Relaxed structures from a DFT study of these cases:
- MoO2Cl2 adsorbed on a full inhibitor layer of trimethoxy(propyl)silane (bound by Si(nPr)(OMe)3 + H* → SiC5H13O2* + CH4O; 2.0 per nm²) on amorphous TiO2 with 4.1 OH per nm²
- the reaction O-H* + MoO2Cl2 → O-MoO2Cl* + HCl at a full inhibitor layer of trimethoxy(propyl)silane (bound by Si(nPr)(OMe)3 + H* → SiC5H13O2* + CH4O; 2.0 per nm²) on amorphous TiO2 with 4.1 OH per nm²
- the reaction O-[C5H13O2Si]* + MoO2Cl2 → O-MoOCl2(O[C5H13O2Si])* at a full inhibitor layer of trimethoxy(propyl)silane (bound by Si(nPr)(OMe)3 + H* → SiC5H13O2* + CH4O; 2.0 per nm²) on amorphous TiO2 with 4.1 OH per nm²
- MoO2Cl2 adsorbed on a full inhibitor layer of trimethoxy(propyl)silane (bound by Si(nPr)(OMe)3 + H* → SiC5H13O2* + CH4O; 2.0 per nm²), less one molecule per cell, on amorphous TiO2 with 4.1 OH per nm²
- the reaction O-H* + MoO2Cl2 → O-MoO2Cl* + HCl at a full inhibitor layer of trimethoxy(propyl)silane (bound by Si(nPr)(OMe)3 + H* → SiC5H13O2* + CH4O; 2.0 per nm²), less one molecule per cell, on amorphous TiO2 with 4.1 OH per nm²
- the reaction O-[C5H13O2Si]* + MoO2Cl2 → O-MoOCl2(O[C5H13O2Si])* at a full inhibitor layer of trimethoxy(propyl)silane (bound by Si(nPr)(OMe)3 + H* → SiC5H13O2* + CH4O; 2.0 per nm²), less one molecule per cell, on amorphous TiO2 with 4.1 OH per nm²

They can include metastable forms and reference structures, such as a clean host or a free molecule. Learned potentials proposed many of the starting structures, and made any amorphous part.

A slab (C15Cl2H42MoO83Si3Ti36), relaxed in r2SCAN+rVV10 with the first 47 atoms held:
182
Lattice="13 0 0 -6.5 11.2583 0 0 0 30" pbc="T T F"
O 7.145 3.862 6
O -3.152 5.491 6.403
O 4.19 3.112 6.476
O 3.922 0.177 6.751
Ti 8.773 4.061 6.781
O -2.293 8.465 6.923
O 9.6 2.466 7.042
Ti 5.65 3.967 7.07
Ti -2.344 6.75 7.475
Ti 3.905 1.723 7.724
O 5.365 5.664 7.66
Ti -2.189 10.043 7.885
O -0.652 6.258 7.987
Ti 9.406 1.253 8.396
O 8.118 4.448 8.43
O 4.618 8.38 8.356
O 4.009 11.092 8.418
O 5.609 2.754 8.466
O 7.615 0.843 8.588
O 2.293 1.978 8.579
O -0.467 9.516 8.633
O -3.709 9.711 8.83
Ti 5.281 6.845 9.042
O 4.681 0.531 9.054
O -3.212 6.684 9.059
O 7.301 7.459 9.077
O 1.489 4.777 9.332
O 6.505 10.214 9.357
Ti 4.756 9.804 9.48
Ti 6.247 1.338 9.596
Ti 8.244 5.801 9.605
Ti 0.101 5.889 9.558
Ti -5.105 9.102 9.731
O 9.809 2.031 9.945
O 3.756 6.204 9.909
Ti 1.299 1.832 10.098
Ti 0.307 9.35 10.187
O 2.165 9.78 10.227
O -0.526 1.768 10.281
O 6.402 5.481 10.282
O 0.693 7.411 10.531
Ti 2.87 4.807 10.566
O -1.097 5.112 10.661
O 4.293 3.589 10.766
O 5.373 8.192 10.752
O -0.17 11.157 10.923
O 1.778 0.325 10.963
O 6.782 2.58 11.063
O 8.898 5.021 11.145
Ti 10.992 1.416 11.202
O 1.809 3.087 11.334
O -1.358 8.964 11.322
O 4.387 10.714 11.27
O -4.415 8.761 11.427
Ti 5.8 4.271 11.455
Ti -2.455 4.933 11.825
Ti 2.676 10.122 11.939
O 10.7 3.051 12.145
O 1.988 5.527 12.108
O 8.794 0.695 12.169
Ti 1.533 7.305 12.26
Ti -2.869 8.568 12.298
O 4.713 5.639 12.397
Ti 5.099 7.553 12.386
O 3.146 8.158 12.38
O 0.949 9.328 12.417
O -2.494 6.756 12.496
Ti 2.182 0.069 12.726
Ti 7.457 1.821 12.65
Ti -0.722 10.356 12.697
O -2.676 10.532 12.792
O 6.828 7.045 12.972
O 11.94 1.188 13.081
Ti 1.905 3.384 13.205
O 6.323 3.893 13.304
O 6.27 0.726 13.463
O 5.467 9.019 13.528
O 2.232 1.636 13.567
O -5.532 10.353 13.633
O 0.374 6.883 13.722
O -2.181 4.774 13.78
Ti -1.421 3.001 13.859
O 0.296 3.667 13.932
H 0.359 5.944 13.979
O -3.745 8.2 14.043
Ti 7.329 8.403 14.024
Ti 5.405 10.864 14.044
O 8.39 2.602 14.067
O -0.991 9.184 14.141
O 3.259 4.044 14.216
Ti 4.776 4.99 14.226
O 3.561 10.626 14.246
Ti -2.982 6.428 14.373
O 4.383 6.689 14.788
H 7.186 0.367 14.894
O 8.493 5.645 14.898
Ti 7.479 4.143 14.996
Ti -0.088 8.137 15.324
O 1.515 8.915 15.276
O 10.83 2.438 15.358
O 7.883 0.379 15.577
O -1.764 6.866 15.648
O 12.48 0.021 15.681
O 5.898 4.633 15.671
O 6.806 8.046 15.706
Ti 9.1 1.892 15.763
H 2.03 1.657 15.887
Ti 2.745 10.113 15.896
Ti 5.111 7.597 16.223
H 0.829 2.787 16.438
O 8.21 3.243 16.464
Cl 0.829 6.049 16.521
O 4.111 9.082 16.483
H -3.625 10.69 16.557
H 5.719 0.319 16.703
H 4.08 2.647 16.703
H -4.242 9.026 16.722
C 1.41 1.912 16.755
O 9.788 0.51 16.937
Si 0.295 0.466 17.035
H 3.128 4.091 17.036
O -0.594 8.64 17.08
C -4.129 9.985 17.228
H 10.695 0.587 17.346
O -2.142 4.738 17.4
C 3.495 3.158 17.472
Mo -1.571 6.311 17.579
O -5.403 10.457 17.65
C 5.76 0.167 17.785
O 5.154 6.749 17.791
C 2.334 2.284 17.928
O 1.669 9.771 17.894
H 6.221 2.271 17.961
H 4.714 0.136 18.112
O 12.074 0.781 18.102
H 7.878 5.357 18.058
H -3.507 9.829 18.112
Si 0.007 9.762 18.117
O -2.888 7.186 18.175
H 4.17 3.413 18.291
H 7.56 1.23 18.373
H 2.723 1.375 18.403
C 6.475 1.342 18.477
H -0.825 2.834 18.476
H 1.761 2.807 18.701
H 7.922 3.832 18.944
H 3.007 8.544 18.909
H 3.384 10.285 18.923
C -0.963 1.891 19.008
C 7.7 4.894 19.033
C 2.589 9.547 18.996
H 2.755 5.651 19.108
H 7.514 8.013 19.247
H 5.6 9.594 19.345
O 6.342 5.036 19.446
Si 5.607 6.492 19.357
H 11.056 1.892 19.483
Cl -0.363 6.107 19.53
O -0.193 9.319 19.664
H -0.195 1.777 19.774
H 8.377 5.348 19.764
H 2.062 9.648 19.941
C 6.116 1.482 19.95
C 6.705 7.849 19.97
H 5.034 1.591 20.074
C 3.171 5.584 20.119
H -2.057 8.494 20.066
H -5.254 10.447 20.249
H 3.467 4.55 20.317
O 4.273 6.464 20.283
C 5.997 9.173 20.273
H -1.95 10.261 20.275
H 6.58 2.369 20.384
C -1.415 9.314 20.393
H 6.432 0.611 20.529
H 2.399 5.876 20.831
H 7.19 7.476 20.882
H 5.14 8.985 20.928
C 6.926 10.19 20.924
H 6.397 11.11 21.182
H -1.172 9.179 21.446
H -5.643 9.787 21.845

A slab (C15Cl2H42MoO83Si3Ti36), relaxed in r2SCAN+rVV10 with the first 47 atoms held:
182
Lattice="13 0 0 -6.5 11.2583 0 0 0 30" pbc="T T F"
O 7.145 3.862 6
O -3.152 5.491 6.403
O 4.19 3.112 6.476
O 3.922 0.177 6.751
Ti 8.773 4.061 6.781
O -2.293 8.465 6.923
O 9.6 2.466 7.042
Ti 5.65 3.967 7.07
Ti -2.344 6.75 7.475
Ti 3.905 1.723 7.724
O 5.365 5.664 7.66
Ti -2.189 10.043 7.885
O -0.652 6.258 7.987
Ti 9.406 1.253 8.396
O 8.118 4.448 8.43
O 4.618 8.38 8.356
O 4.009 11.092 8.418
O 5.609 2.754 8.466
O 7.615 0.843 8.588
O 2.293 1.978 8.579
O -0.467 9.516 8.633
O -3.709 9.711 8.83
Ti 5.281 6.845 9.042
O 4.681 0.531 9.054
O -3.212 6.684 9.059
O 7.301 7.459 9.077
O 1.489 4.777 9.332
O 6.505 10.214 9.357
Ti 4.756 9.804 9.48
Ti 6.247 1.338 9.596
Ti 8.244 5.801 9.605
Ti 0.101 5.889 9.558
Ti -5.105 9.102 9.731
O 9.809 2.031 9.945
O 3.756 6.204 9.909
Ti 1.299 1.832 10.098
Ti 0.307 9.35 10.187
O 2.165 9.78 10.227
O -0.526 1.768 10.281
O 6.402 5.481 10.282
O 0.693 7.411 10.531
Ti 2.87 4.807 10.566
O -1.097 5.112 10.661
O 4.293 3.589 10.766
O 5.373 8.192 10.752
O -0.17 11.157 10.923
O 1.778 0.325 10.963
O 6.781 2.583 11.066
O 8.899 5.019 11.144
Ti 10.993 1.416 11.201
O 1.808 3.087 11.334
O -1.352 8.96 11.33
O 4.389 10.714 11.269
O -4.423 8.756 11.427
Ti 5.797 4.276 11.459
Ti -2.455 4.93 11.824
Ti 2.68 10.119 11.939
O 10.697 3.051 12.147
O 1.986 5.526 12.11
O 8.797 0.691 12.167
Ti 1.535 7.307 12.257
Ti -2.874 8.562 12.288
O 4.707 5.642 12.395
Ti 5.103 7.554 12.387
O 3.148 8.159 12.38
O 0.953 9.325 12.418
O -2.497 6.753 12.492
Ti 7.458 1.812 12.644
Ti 2.192 0.074 12.726
Ti -0.72 10.351 12.707
O -2.672 10.518 12.797
O 6.83 7.046 12.966
O 11.941 1.189 13.078
Ti 1.911 3.389 13.206
O 6.314 3.905 13.311
O 6.266 0.727 13.46
O 5.476 9.024 13.525
O 2.25 1.641 13.565
O -5.524 10.36 13.63
O 0.363 6.888 13.711
O -2.166 4.779 13.78
Ti -1.42 2.999 13.861
O 0.299 3.654 13.933
H 0.349 5.949 13.97
O -3.734 8.201 14.036
Ti 7.34 8.409 14.009
Ti 5.411 10.868 14.042
O 8.379 2.598 14.061
O 3.256 4.055 14.226
Ti 4.776 4.996 14.229
O -0.954 9.212 14.177
O 3.566 10.629 14.242
Ti -2.977 6.425 14.373
O 4.399 6.702 14.786
H 7.179 0.353 14.892
O 8.5 5.635 14.893
Ti 7.472 4.141 14.998
Ti -0.065 8.126 15.332
O 1.552 8.881 15.285
O 10.816 2.44 15.353
O 7.879 0.36 15.572
O 12.492 0.049 15.671
O 5.897 4.645 15.677
O -1.77 6.884 15.654
O 6.836 8.053 15.694
Ti 9.089 1.883 15.754
H 2.061 1.685 15.922
Ti 2.759 10.105 15.891
Ti 5.14 7.609 16.216
H 0.847 2.807 16.464
O 8.191 3.227 16.461
Cl 0.806 5.994 16.482
O 4.155 9.103 16.467
H -3.594 10.727 16.6
H -4.221 9.06 16.687
H 5.72 0.259 16.77
C 1.424 1.929 16.78
H 4.088 2.737 16.811
O 9.784 0.51 16.934
Si 0.303 0.48 17.031
O -0.539 8.604 17.102
H 3.081 4.142 17.153
C -4.119 10 17.23
H 10.69 0.591 17.348
O -2.215 4.764 17.376
C 3.465 3.21 17.575
Mo -1.574 6.307 17.577
O -5.401 10.462 17.635
O 5.2 6.788 17.795
C 5.778 0.11 17.853
O 1.718 9.737 17.899
H 6.17 2.226 18.043
C 2.32 2.289 17.979
O 12.072 0.781 18.091
H 7.903 5.356 18.078
H -3.522 9.807 18.124
H 4.737 0.069 18.196
O -2.834 7.226 18.225
Si 0.055 9.712 18.151
H 7.567 1.23 18.356
H 2.727 1.376 18.431
H 4.109 3.462 18.421
C 6.487 1.299 18.526
H -0.821 2.819 18.539
H 3.617 9.705 18.692
H 1.722 2.77 18.758
H 7.897 3.811 18.929
H 2.781 6.248 18.902
C -0.97 1.858 19.035
C 7.702 4.876 19.042
C 2.6 9.831 19.048
H 7.626 7.956 19.234
O 6.346 5.045 19.448
Si 5.652 6.522 19.36
H 5.782 9.628 19.397
H 11.043 1.849 19.498
Cl -0.343 5.988 19.502
H 2.491 10.809 19.522
O -0.095 9.234 19.693
H -0.212 1.713 19.806
H 8.387 5.295 19.787
H 2.355 9.043 19.757
C 6.207 1.4 20.02
C 3.028 6.067 19.953
C 6.821 7.825 19.969
H 5.131 1.467 20.207
H 2.954 4.994 20.153
H -1.955 10.054 20.18
H -4.999 10.365 20.216
O 4.319 6.552 20.282
C 6.192 9.18 20.306
H 6.664 2.296 20.443
H -1.805 8.29 20.375
C -1.282 9.243 20.476
H 6.585 0.531 20.565
H 2.301 6.589 20.576
H 7.306 7.416 20.867
C -5.803 10.145 20.923
H 5.353 9.03 20.993
H -6.273 11.091 21.205
H -0.999 9.391 21.518
H -5.356 9.718 21.824

A slab (C15ClH41MoO83Si3Ti36), relaxed in r2SCAN+rVV10 with the first 47 atoms held:
180
Lattice="13 0 0 -6.5 11.2583 0 0 0 30" pbc="T T F"
O 7.145 3.862 6
O -3.152 5.491 6.403
O 4.19 3.112 6.476
O 3.922 0.177 6.751
Ti 8.773 4.061 6.781
O -2.293 8.465 6.923
O 9.6 2.466 7.042
Ti 5.65 3.967 7.07
Ti -2.344 6.75 7.475
Ti 3.905 1.723 7.724
O 5.365 5.664 7.66
Ti -2.189 10.043 7.885
O -0.652 6.258 7.987
Ti 9.406 1.253 8.396
O 8.118 4.448 8.43
O 4.618 8.38 8.356
O 4.009 11.092 8.418
O 5.609 2.754 8.466
O 7.615 0.843 8.588
O 2.293 1.978 8.579
O -0.467 9.516 8.633
O -3.709 9.711 8.83
Ti 5.281 6.845 9.042
O 4.681 0.531 9.054
O -3.212 6.684 9.059
O 7.301 7.459 9.077
O 1.489 4.777 9.332
O 6.505 10.214 9.357
Ti 4.756 9.804 9.48
Ti 6.247 1.338 9.596
Ti 8.244 5.801 9.605
Ti 0.101 5.889 9.558
Ti -5.105 9.102 9.731
O 9.809 2.031 9.945
O 3.756 6.204 9.909
Ti 1.299 1.832 10.098
Ti 0.307 9.35 10.187
O 2.165 9.78 10.227
O -0.526 1.768 10.281
O 6.402 5.481 10.282
O 0.693 7.411 10.531
Ti 2.87 4.807 10.566
O -1.097 5.112 10.661
O 4.293 3.589 10.766
O 5.373 8.192 10.752
O -0.17 11.157 10.923
O 1.778 0.325 10.963
O 6.79 2.586 11.061
O 8.907 5.023 11.145
Ti 10.993 1.409 11.198
O 1.796 3.084 11.334
O -1.345 8.958 11.343
O 4.39 10.717 11.261
O -4.435 8.74 11.43
Ti 5.799 4.272 11.451
Ti -2.444 4.918 11.82
Ti 2.677 10.099 11.937
O 2.005 5.481 12.117
O 8.807 0.695 12.172
O 10.693 3.044 12.158
Ti 1.513 7.271 12.318
Ti -2.877 8.571 12.27
O 4.717 5.652 12.385
Ti 5.087 7.573 12.393
O 3.142 8.174 12.41
O 0.943 9.376 12.41
O -2.48 6.752 12.488
Ti 7.491 1.832 12.641
Ti 2.212 0.117 12.729
Ti -0.712 10.413 12.681
O -2.665 10.52 12.784
O 6.832 7.05 12.962
O 11.962 1.191 13.064
Ti 1.904 3.453 13.206
O 6.32 3.915 13.313
O 6.274 0.773 13.447
O 2.306 1.69 13.54
O 5.513 9.045 13.523
O -5.484 10.377 13.639
O -2.129 4.784 13.778
O 0.507 6.971 13.771
Ti -1.413 2.986 13.87
O 0.312 3.573 13.995
O -3.688 8.196 14.035
Ti 7.368 8.405 13.986
Ti 5.465 10.891 14.044
O 8.391 2.614 14.08
Ti 4.777 5.021 14.209
O 3.618 10.692 14.247
O 3.258 4.087 14.256
Ti -2.928 6.416 14.345
O -0.916 9.373 14.267
O 4.399 6.742 14.739
O 8.538 5.642 14.841
H 7.195 0.333 14.953
Ti 7.478 4.17 14.981
Ti 0.053 8.147 15.107
O 1.66 8.936 15.274
O 10.802 2.481 15.373
O 7.896 0.363 15.628
O -1.638 6.927 15.613
O 12.549 0.164 15.652
O 5.92 4.73 15.661
O 6.896 8.021 15.68
Ti 9.078 1.913 15.777
H -4.064 10.031 15.821
Ti 2.857 10.136 15.883
H 2.065 1.898 15.961
Ti 5.183 7.606 16.169
O 4.311 9.162 16.394
O 8.153 3.246 16.472
H 0.792 2.919 16.571
C 1.418 2.058 16.833
C -3.954 10.232 16.89
Si 0.381 0.537 17.005
O 9.809 0.544 16.963
H 4.036 3.066 16.957
H -0.831 10.767 17.038
H -3.236 11.047 17.015
O -0.028 8.005 17.102
H 2.904 4.353 17.35
O -2.612 5.107 17.276
H 10.706 0.621 17.375
H -3.563 9.335 17.372
Mo -1.557 6.407 17.494
O -5.197 10.549 17.499
C 3.357 3.434 17.73
O 5.111 6.772 17.76
O 2.024 9.52 17.909
H 6.387 4.131 18.039
O 12.172 0.661 18.122
C 2.293 2.392 18.054
C -0.652 10.606 18.108
Si 0.433 9.109 18.232
H 7.383 0.854 18.348
H 2.778 1.485 18.433
H 5.756 1.481 18.421
H 7.796 5.098 18.513
H -1.631 10.358 18.536
H 3.954 3.695 18.608
Cl 0.136 5.298 18.56
O -2.375 7.438 18.551
C 6.384 0.642 18.74
H 7.718 7.858 18.707
H 3.926 9.747 18.66
H 1.662 2.756 18.871
C 6.948 4.515 18.891
C 2.904 9.841 19.019
H 6.54 9.036 19.186
Si 5.632 6.794 19.323
H 2.718 10.866 19.344
H 2.707 6.411 19.406
C 12.361 1.059 19.478
H 7.342 3.678 19.47
C 6.962 8.066 19.476
H -0.674 2.148 19.561
O 6.103 5.288 19.738
O 0.498 8.422 19.695
H 2.738 9.14 19.83
H 0.318 0.694 19.858
H 11.558 0.626 20.075
H -3.553 9.096 20.092
C 6.418 0.596 20.262
O 4.408 7.188 20.324
C 3.214 6.415 20.375
H -1.282 9.033 20.597
H 0.567 11.054 20.629
H 5.419 0.418 20.67
H 6.781 1.537 20.679
H 3.428 5.384 20.671
H -4.754 10.254 20.655
H -0.823 7.337 20.837
C 7.642 8.179 20.843
C -0.441 8.356 20.754
C -4.304 9.28 20.864
H 2.546 6.867 21.109
H 8.107 7.221 21.097
H 6.891 8.368 21.616
H 0.065 8.626 21.683
H -3.797 9.342 21.83

A slab (C15H42O81Si3Ti36), relaxed in r2SCAN+rVV10 with the first 47 atoms held:
177
Lattice="13 0 0 -6.5 11.2583 0 0 0 30" pbc="T T F"
O 7.145 3.862 6
O -3.152 5.491 6.403
O 4.19 3.112 6.476
O 3.922 0.177 6.751
Ti 8.773 4.061 6.781
O -2.293 8.465 6.923
O 9.6 2.466 7.042
Ti 5.65 3.967 7.07
Ti -2.344 6.75 7.475
Ti 3.905 1.723 7.724
O 5.365 5.664 7.66
Ti -2.189 10.043 7.885
O -0.652 6.258 7.987
Ti 9.406 1.253 8.396
O 8.118 4.448 8.43
O 4.618 8.38 8.356
O 4.009 11.092 8.418
O 5.609 2.754 8.466
O 7.615 0.843 8.588
O 2.293 1.978 8.579
O -0.467 9.516 8.633
O -3.709 9.711 8.83
Ti 5.281 6.845 9.042
O 4.681 0.531 9.054
O -3.212 6.684 9.059
O 7.301 7.459 9.077
O 1.489 4.777 9.332
O 6.505 10.214 9.357
Ti 4.756 9.804 9.48
Ti 6.247 1.338 9.596
Ti 8.244 5.801 9.605
Ti 0.101 5.889 9.558
Ti -5.105 9.102 9.731
O 9.809 2.031 9.945
O 3.756 6.204 9.909
Ti 1.299 1.832 10.098
Ti 0.307 9.35 10.187
O 2.165 9.78 10.227
O -0.526 1.768 10.281
O 6.402 5.481 10.282
O 0.693 7.411 10.531
Ti 2.87 4.807 10.566
O -1.097 5.112 10.661
O 4.293 3.589 10.766
O 5.373 8.192 10.752
O -0.17 11.157 10.923
O 1.778 0.325 10.963
O 6.778 2.572 11.056
Ti 10.989 1.417 11.201
O 8.891 5.041 11.157
O 1.812 3.077 11.344
O -1.382 8.986 11.284
O 4.393 10.703 11.311
Ti 5.81 4.257 11.441
O -4.368 8.714 11.398
Ti -2.46 4.945 11.827
Ti 2.641 10.138 11.97
O 8.75 0.725 12.133
O 10.692 3.058 12.126
O 1.97 5.525 12.093
Ti 1.506 7.292 12.293
Ti -2.846 8.56 12.321
O 4.713 5.584 12.395
Ti 5.066 7.495 12.362
O 3.113 8.127 12.354
O 0.914 9.354 12.42
O -2.434 6.756 12.528
Ti -0.771 10.426 12.612
Ti 2.098 0.043 12.729
Ti 7.437 1.848 12.67
O -2.722 10.582 12.752
O 6.824 7.026 12.936
O 11.87 1.188 13.078
Ti 1.848 3.349 13.21
O 6.368 3.858 13.3
O -5.755 10.263 13.335
O 6.24 0.746 13.463
O 2.025 1.596 13.609
O 5.345 8.865 13.629
O -2.242 4.738 13.776
O 0.431 6.827 13.816
Ti -1.462 2.988 13.862
O 0.243 3.704 13.938
H 0.167 5.894 13.888
Ti 5.303 10.764 13.886
O -3.784 8.171 14.04
Ti 7.311 8.374 13.993
O -1.142 9.177 14.012
O 8.4 2.564 14.113
O 3.435 10.544 14.056
O 3.268 3.933 14.179
Ti 4.781 4.888 14.213
Ti -2.953 6.415 14.416
O 4.322 6.568 14.75
H 7.084 0.339 14.997
O 8.515 5.58 15.013
Ti 7.502 4.106 15.054
Ti -0.338 8.183 15.239
O 1.465 8.737 15.183
O 10.802 2.437 15.383
O -1.655 6.84 15.532
O 7.828 0.298 15.627
O 5.901 11.141 15.553
O 5.883 4.56 15.682
O 6.816 7.967 15.682
Ti 2.621 9.959 15.732
Ti 9.086 1.821 15.764
H -2.505 10.385 15.814
O -4.537 10.629 15.774
Ti 5.079 7.582 16.079
H 0.873 2.425 16.209
O 4.084 9.05 16.298
C -3.363 10.16 16.443
H 3.565 1.703 16.546
O 8.192 3.134 16.534
Si 0.689 0.005 16.575
H -3.428 9.08 16.587
H 10.877 0.337 16.656
H 3.118 3.394 16.698
O 9.914 0.375 16.786
O -0.591 9.016 16.862
C 0.833 1.779 17.091
C 3.279 2.476 17.266
H -3.233 10.64 17.418
H 5.992 0.689 17.494
H -0.12 2.026 17.578
O 4.985 6.774 17.686
H 7.882 6.447 17.772
O 1.799 9.581 17.78
H 4.122 2.646 17.939
O 6.965 10.323 17.891
C 2.016 2.097 18.028
Si 0.156 9.679 18.124
H 7.505 4.8 18.204
C 6.149 0.17 18.444
C 7.538 5.817 18.602
H 3.496 8.747 18.615
H 8.117 1.006 18.722
H 2.22 1.247 18.691
H 1.74 2.925 18.688
H 6.458 2.896 18.724
H 11.868 0.069 18.802
C 2.76 9.509 18.862
H 5.176 0.179 18.954
H 3.091 5.108 19.002
Si 5.796 6.279 19.006
H 3.247 10.476 18.961
H -3.319 7.615 19.098
C 6.243 10.717 19.05
C 7.178 0.942 19.282
O -0.028 8.773 19.472
C 6.694 2.338 19.631
H 9.378 5.239 19.582
H 5.905 9.812 19.555
H 0.385 0.035 19.724
O 5.06 4.968 19.652
C 8.534 5.91 19.767
H 2.244 9.241 19.782
C 3.668 4.951 19.919
C -3.938 7.328 19.953
H 8.243 8.051 20.016
O 5.642 7.524 20.076
H 7.415 0.389 20.2
H 5.783 2.303 20.234
H 7.442 2.907 20.186
H 3.414 3.973 20.331
H -1.876 9.322 20.268
H 3.388 5.722 20.645
C -0.85 9.106 20.577
H 8.072 5.558 20.697
H -3.329 7.415 20.855
H -0.455 9.972 21.118
H -0.869 8.25 21.25
C 5.767 7.383 21.479
H 5.576 6.354 21.802
H 6.769 7.673 21.808
H 5.041 8.04 21.963

A slab (C15Cl2H42MoO83Si3Ti36), relaxed in r2SCAN+rVV10 with the first 47 atoms held:
182
Lattice="13 0 0 -6.5 11.2583 0 0 0 30" pbc="T T F"
O 7.145 3.862 6
O -3.152 5.491 6.403
O 4.19 3.112 6.476
O 3.922 0.177 6.751
Ti 8.773 4.061 6.781
O -2.293 8.465 6.923
O 9.6 2.466 7.042
Ti 5.65 3.967 7.07
Ti -2.344 6.75 7.475
Ti 3.905 1.723 7.724
O 5.365 5.664 7.66
Ti -2.189 10.043 7.885
O -0.652 6.258 7.987
Ti 9.406 1.253 8.396
O 8.118 4.448 8.43
O 4.618 8.38 8.356
O 4.009 11.092 8.418
O 5.609 2.754 8.466
O 7.615 0.843 8.588
O 2.293 1.978 8.579
O -0.467 9.516 8.633
O -3.709 9.711 8.83
Ti 5.281 6.845 9.042
O 4.681 0.531 9.054
O -3.212 6.684 9.059
O 7.301 7.459 9.077
O 1.489 4.777 9.332
O 6.505 10.214 9.357
Ti 4.756 9.804 9.48
Ti 6.247 1.338 9.596
Ti 8.244 5.801 9.605
Ti 0.101 5.889 9.558
Ti -5.105 9.102 9.731
O 9.809 2.031 9.945
O 3.756 6.204 9.909
Ti 1.299 1.832 10.098
Ti 0.307 9.35 10.187
O 2.165 9.78 10.227
O -0.526 1.768 10.281
O 6.402 5.481 10.282
O 0.693 7.411 10.531
Ti 2.87 4.807 10.566
O -1.097 5.112 10.661
O 4.293 3.589 10.766
O 5.373 8.192 10.752
O -0.17 11.157 10.923
O 1.778 0.325 10.963
O 6.782 2.571 11.06
Ti 10.989 1.418 11.203
O 8.891 5.043 11.158
O 1.811 3.076 11.345
O -1.381 8.985 11.284
O 4.395 10.702 11.317
Ti 5.812 4.255 11.438
O -4.367 8.71 11.399
Ti -2.46 4.947 11.828
Ti 2.64 10.13 11.971
O 8.755 0.72 12.145
O 10.691 3.06 12.126
O 1.967 5.525 12.092
Ti 1.504 7.29 12.294
O 3.112 8.127 12.35
Ti -2.843 8.56 12.32
O 4.711 5.583 12.386
Ti 5.062 7.492 12.359
O 0.914 9.354 12.42
O -2.43 6.757 12.531
Ti -0.772 10.427 12.616
Ti 2.098 0.046 12.729
Ti 7.442 1.845 12.673
O -2.724 10.581 12.751
O 6.828 7.022 12.926
O 11.864 1.193 13.079
Ti 1.841 3.347 13.21
O 6.357 3.864 13.305
O -5.755 10.262 13.326
O 6.238 0.749 13.461
O 2.017 1.595 13.613
O 5.347 8.859 13.62
O -2.249 4.738 13.777
O 0.44 6.841 13.822
Ti -1.467 2.988 13.864
O 0.236 3.707 13.938
H 0.19 5.905 13.915
Ti 5.295 10.758 13.87
O -3.783 8.169 14.042
Ti 7.315 8.375 13.972
O -1.138 9.183 14.015
O 8.393 2.575 14.117
O 3.438 10.52 14.071
O 3.273 3.931 14.158
Ti 4.783 4.884 14.199
Ti -2.945 6.415 14.42
O 4.322 6.585 14.72
H 7.086 0.334 14.987
O 8.528 5.58 15.035
Ti 7.499 4.117 15.064
O 1.468 8.75 15.193
Ti -0.336 8.201 15.256
O 10.789 2.439 15.384
O -1.635 6.841 15.525
O 5.862 11.106 15.547
O 7.839 0.294 15.605
O 5.88 4.601 15.677
O 6.804 7.968 15.663
Ti 9.077 1.825 15.769
Ti 2.625 9.953 15.755
O -4.585 10.627 15.801
H -2.548 10.416 15.886
Ti 5.084 7.56 16.052
H 3.32 1.552 16.321
H 0.669 2.404 16.264
O 4.077 8.994 16.344
O 8.173 3.137 16.539
H 3.055 3.275 16.531
H -3.47 9.05 16.543
C -3.421 10.137 16.474
Si -5.875 11.234 16.6
H 10.87 0.358 16.666
O 9.907 0.379 16.793
O -0.596 9.063 16.859
C 0.725 1.745 17.137
C 3.189 2.337 17.071
H -2.994 7.143 17.485
H -3.327 10.549 17.483
H -0.187 1.952 17.713
H 4.107 2.424 17.652
O 5.108 6.653 17.675
H 5.324 0.54 17.76
O 1.776 9.633 17.777
H 9.748 4.659 17.871
H 7.717 6.044 17.895
O 6.888 10.252 17.884
H 7.009 0.888 17.983
C 1.981 2.078 17.961
Cl 2.351 5.981 17.966
Si 0.117 9.772 18.126
H 7.797 7.767 18.163
C 6.185 0.297 18.394
H -1.688 5.289 18.381
C -3.306 6.741 18.452
C 8.161 6.806 18.546
H 1.799 2.965 18.576
C -2.76 5.324 18.585
H 3.645 9.384 18.586
H 2.192 1.265 18.664
H -0.429 7.052 18.782
C 2.668 9.739 18.906
H 5.329 11.114 18.976
O 4.702 4.246 19.101
C 6.293 10.614 19.122
Mo 4.405 5.884 19.172
H -2.861 7.4 19.203
H 2.75 10.781 19.223
O -0.174 8.986 19.513
H 10.075 4.923 19.588
H 0.45 0.015 19.695
H 7.649 3.843 19.723
C -0.169 7.575 19.704
H 2.294 9.124 19.724
H 6.136 9.701 19.698
H 3.749 0.592 19.762
C 5.901 0.741 19.838
H 5.898 1.835 19.861
H 0.814 7.24 20.033
O 5.833 6.53 20.164
Si 7.496 6.648 20.258
C 4.573 0.236 20.384
H -1.962 10.404 20.404
H 6.714 0.417 20.496
H -0.907 7.334 20.47
C 7.626 4.027 20.804
Cl 3.085 6.279 21.046
O 8.004 5.363 21.122
O 7.883 7.981 21.095
H 6.621 3.816 21.176
H 8.332 3.351 21.286
H 4.4 0.601 21.398
C 7.577 8.158 22.474
H 6.497 8.112 22.641
H -5.058 9.14 22.773
H 8.064 7.392 23.081
